Relaxed structures: Fm-3m CaO(100) on Fddd InOF(011)

4 cells of CaO(100) on 1 of InOF(011), with [01-1] along [01-1]; the film is strained by +3.9% and −2.5% in the plane and −0.2% along its normal. The learned potential PET-MAD placed the film on the substrate, for up to three pairs of terminations. DFT then relaxed up to 6 Å on each side of the interface, with the rest of the substrate held and the rest of the film rigid, and the same atoms of each slab alone.

The strained slab of Fm-3m CaO(100) alone (32 Ca and 32 O atoms), relaxed in r2SCAN+rVV10:
64
Lattice="6.6107 0 0 0 7.0449 0 0 0 30.24" pbc="T T F"
O 1.199 0.792 6.83
O 4.505 0.792 6.83
Ca 2.853 2.553 6.81
Ca 6.158 2.553 6.81
O 1.199 4.314 6.83
O 4.505 4.314 6.83
Ca 2.853 6.075 6.81
Ca 6.158 6.075 6.81
O 2.852 2.554 9.147
O 6.158 2.554 9.147
O 2.852 6.076 9.147
O 6.158 6.076 9.147
Ca 1.2 0.792 9.157
Ca 4.505 0.792 9.157
Ca 1.2 4.315 9.157
Ca 4.505 4.315 9.157
O 1.2 0.793 11.534
O 4.505 0.793 11.534
Ca 2.853 2.554 11.534
Ca 6.158 2.554 11.534
O 1.2 4.315 11.534
O 4.505 4.315 11.534
Ca 2.853 6.077 11.534
Ca 6.158 6.077 11.534
Ca 1.2 0.793 13.925
Ca 4.505 0.793 13.925
O 2.853 2.554 13.925
O 6.158 2.554 13.925
Ca 1.2 4.315 13.925
Ca 4.505 4.315 13.925
O 2.853 6.077 13.925
O 6.158 6.077 13.925
O 1.2 0.793 16.316
O 4.505 0.793 16.316
Ca 2.853 2.554 16.316
Ca 6.158 2.554 16.316
O 1.2 4.315 16.316
O 4.505 4.315 16.316
Ca 2.853 6.077 16.316
Ca 6.158 6.077 16.316
Ca 1.2 0.793 18.707
Ca 4.505 0.793 18.707
O 2.853 2.554 18.707
O 6.158 2.554 18.707
Ca 1.2 4.315 18.707
Ca 4.505 4.315 18.707
O 2.853 6.077 18.707
O 6.158 6.077 18.707
O 1.198 0.792 21.08
O 4.504 0.792 21.08
Ca 2.854 2.554 21.089
Ca 6.16 2.554 21.089
O 1.198 4.314 21.08
O 4.504 4.314 21.08
Ca 2.854 6.076 21.089
Ca 6.16 6.076 21.089
Ca 1.201 0.79 23.44
Ca 4.506 0.79 23.44
O 2.851 2.55 23.411
O 6.157 2.55 23.411
Ca 1.201 4.312 23.44
Ca 4.506 4.312 23.44
O 2.851 6.073 23.411
O 6.157 6.073 23.411
